Relaxed structures: Pnma CaZrO3(100) on P42/mnm SnO2(100)

1 cell of CaZrO3(100) on 3 of SnO2(100), with [001] along [01-1]; the film is strained by +4.0% and −1.5% in the plane and −0.9% along its normal. The learned potential PET-MAD placed the film on the substrate, for up to three pairs of terminations. DFT then relaxed up to 6 Å on each side of the interface, with the rest of the substrate held and the rest of the film rigid, and the same atoms of each slab alone.

The interface (14 Ca, 90 O, 24 Sn and 14 Zr atoms), relaxed in r2SCAN+rVV10:
142
Lattice="3.2048 4.7519 0 -6.4097 4.7519 0 0 0 51.84" pbc="T T F"
O -0.001 1.725 6.67
O -3.206 6.477 6.67
O -0.001 6.477 6.67
Sn -1.603 2.321 7.704
Sn -4.808 7.073 7.704
Sn -1.603 7.073 7.704
O -3.205 3.425 8.564
O 0 3.425 8.564
O -3.205 8.177 8.564
O -4.809 5.725 9.222
O -1.604 5.725 9.222
O 1.601 5.725 9.222
Sn -0.001 0.005 10.106
Sn -3.206 4.757 10.106
Sn -0.001 4.757 10.106
O -4.809 3.822 11.014
O -1.604 3.822 11.014
O 1.601 3.822 11.014
O 0 1.451 11.565
O -3.205 6.203 11.565
O 0 6.203 11.565
Sn -1.602 2.376 12.478
Sn 1.602 2.376 12.478
Sn -1.602 7.128 12.478
O -3.205 3.299 13.402
O 0 3.3 13.402
O -3.205 8.052 13.402
O -4.807 5.676 13.93
O -1.602 5.676 13.93
O 1.602 5.676 13.93
Sn 0 0 14.854
Sn -3.205 4.752 14.854
Sn 0 4.752 14.854
O -4.807 3.828 15.778
O -1.602 3.828 15.778
O 1.602 3.828 15.778
O 0 1.452 16.306
O -3.205 6.204 16.306
O 0 6.204 16.306
Sn -1.602 2.376 17.23
Sn 1.602 2.376 17.23
Sn -1.602 7.128 17.23
O -3.205 3.299 18.154
O 0 3.3 18.154
O -3.205 8.052 18.154
O -4.807 5.676 18.683
O -1.602 5.676 18.683
O 1.602 5.676 18.683
Sn 0 0 19.606
Sn -3.205 4.752 19.606
Sn 0 4.752 19.606
O -4.814 3.828 20.518
O 1.603 3.823 20.518
O -1.595 3.85 20.55
O -0.042 1.469 21.046
O -3.193 6.189 21.051
O 0.033 6.219 21.051
Sn 1.583 2.351 21.927
Sn -1.614 2.422 22.038
Sn -1.571 7.106 21.955
O 0.037 3.302 22.932
O -3.246 3.379 22.884
O -3.202 7.972 22.865
O -4.874 5.644 23.34
O -1.508 5.71 23.465
O 1.606 5.73 23.487
Sn -3.203 9.401 24.249
Sn -3.2 4.892 24.34
Sn 0.027 4.686 24.439
O -1.802 3.665 25.196
O 1.746 3.981 25.383
O -4.851 4.243 25.515
O -3.306 6.427 25.639
O -0.222 5.364 26.306
O -0.06 1.954 26.906
Ca -1.49 7.106 26.962
Zr -1.327 3.659 27.235
Zr -4.565 5.942 27.16
Ca 1.746 4.966 27.481
O -2.681 5.102 27.735
O -2.588 2.377 28.299
O -5.271 4.318 28.258
O -4.25 7.273 28.732
O -0.261 4.309 28.898
Ca -2.928 4.77 29.902
O 2.23 5.339 29.876
Zr 0.265 6.015 30.036
Zr -2.959 8.404 29.989
O -1.688 6.726 30.248
Ca 0.305 2.503 30.274
O -2.36 2.925 31.18
O -4.843 4.783 31.17
O -0.032 4.767 31.713
O -3.957 7.672 31.731
O -0.113 1.928 32.638
Ca -1.347 7.242 32.604
Zr -1.361 3.618 32.87
Zr -4.565 5.993 32.869
Ca 1.83 4.743 33.135
O -2.606 5.306 33.1
O -2.688 2.467 34.026
O -5.169 4.314 34.011
O -0.365 4.314 34.585
O -4.291 7.22 34.568
Ca -2.977 4.742 35.461
O 2.201 5.305 35.496
Zr 0.242 5.993 35.726
Zr -2.963 8.368 35.725
Ca 0.256 2.492 35.99
O -1.715 6.679 35.955
O -2.359 2.921 36.864
O -4.839 4.765 36.883
O -0.032 4.767 37.425
O -3.957 7.672 37.443
Ca -1.347 7.242 38.316
O -0.113 1.928 38.35
Zr -1.361 3.618 38.582
Zr -4.565 5.993 38.581
Ca 1.83 4.743 38.847
O -2.606 5.306 38.812
O -2.688 2.467 39.738
O -5.169 4.314 39.723
O -0.349 4.332 40.283
O -4.287 7.234 40.276
Ca -2.966 4.74 41.092
O 2.201 5.295 41.27
Zr 0.219 5.962 41.471
Zr -2.984 8.328 41.472
Ca 0.243 2.51 41.693
O -1.708 6.688 41.703
O -2.227 2.986 42.428
O -4.788 4.859 42.47
O -0.039 4.828 43.174
O -3.871 7.699 43.223
O 0.035 2.138 44.091
Zr -1.538 3.535 44.196
Zr -4.582 5.79 44.192
Ca -1.481 7.164 44.248
Ca 1.91 4.986 44.449
O -2.624 5.267 44.612
O -2.568 2.184 45.122
O -5.534 4.409 45.154

The strained slab of Pnma CaZrO3(100) alone (14 Ca, 42 O and 14 Zr atoms), relaxed in r2SCAN+rVV10:
70
Lattice="3.2048 4.7519 0 -6.4097 4.7519 0 0 0 32" pbc="T T F"
O -0.155 5.034 6.597
O -3.601 7.561 6.566
O -0.102 1.947 7.099
Ca -1.433 6.988 7.272
Zr -1.183 3.685 7.522
Ca 1.957 4.8 7.496
Zr -4.556 6.187 7.53
O -2.762 5.079 7.616
O -5.258 4.284 8.505
O -2.68 2.399 8.551
O -4.357 7.144 9.242
O -0.485 4.241 9.285
Ca -2.97 4.698 10.015
O 2.193 5.294 10.038
Zr 0.262 6.014 10.255
Zr -2.945 8.402 10.256
O -1.724 6.676 10.437
Ca 0.24 2.493 10.641
O -2.373 2.894 11.435
O -4.84 4.742 11.443
O -0.034 4.759 11.986
O -3.959 7.665 12.005
O -0.115 1.921 12.912
Ca -1.349 7.235 12.878
Zr -1.363 3.61 13.144
Zr -4.567 5.985 13.143
Ca 1.828 4.735 13.409
O -2.608 5.299 13.374
O -2.69 2.459 14.3
O -5.171 4.307 14.285
O -4.293 7.213 14.841
O -0.367 4.306 14.859
Ca -2.979 4.735 15.735
O 2.199 5.298 15.77
Zr 0.24 5.986 16
Zr -2.965 8.361 15.999
O -1.717 6.672 16.229
Ca 0.254 2.484 16.264
O -2.361 2.913 17.138
O -4.841 4.757 17.157
O -0.034 4.759 17.699
O -3.959 7.665 17.717
O -0.115 1.921 18.624
Ca -1.349 7.235 18.59
Zr -1.363 3.61 18.856
Zr -4.567 5.985 18.855
Ca 1.828 4.735 19.121
O -2.608 5.299 19.086
O -2.69 2.459 20.012
O -5.171 4.307 19.997
O -4.289 7.227 20.549
O -0.351 4.325 20.557
Ca -2.968 4.733 21.366
O 2.2 5.288 21.544
Zr 0.217 5.955 21.745
Zr -2.986 8.32 21.746
Ca 0.242 2.503 21.966
O -1.71 6.68 21.977
O -2.229 2.979 22.702
O -4.79 4.852 22.744
O -0.041 4.821 23.448
O -3.873 7.691 23.496
O 0.033 2.13 24.365
Zr -1.54 3.528 24.47
Zr -4.584 5.783 24.466
Ca -1.483 7.156 24.522
Ca 1.908 4.978 24.723
O -2.626 5.26 24.886
O -2.57 2.176 25.396
O -5.535 4.402 25.428
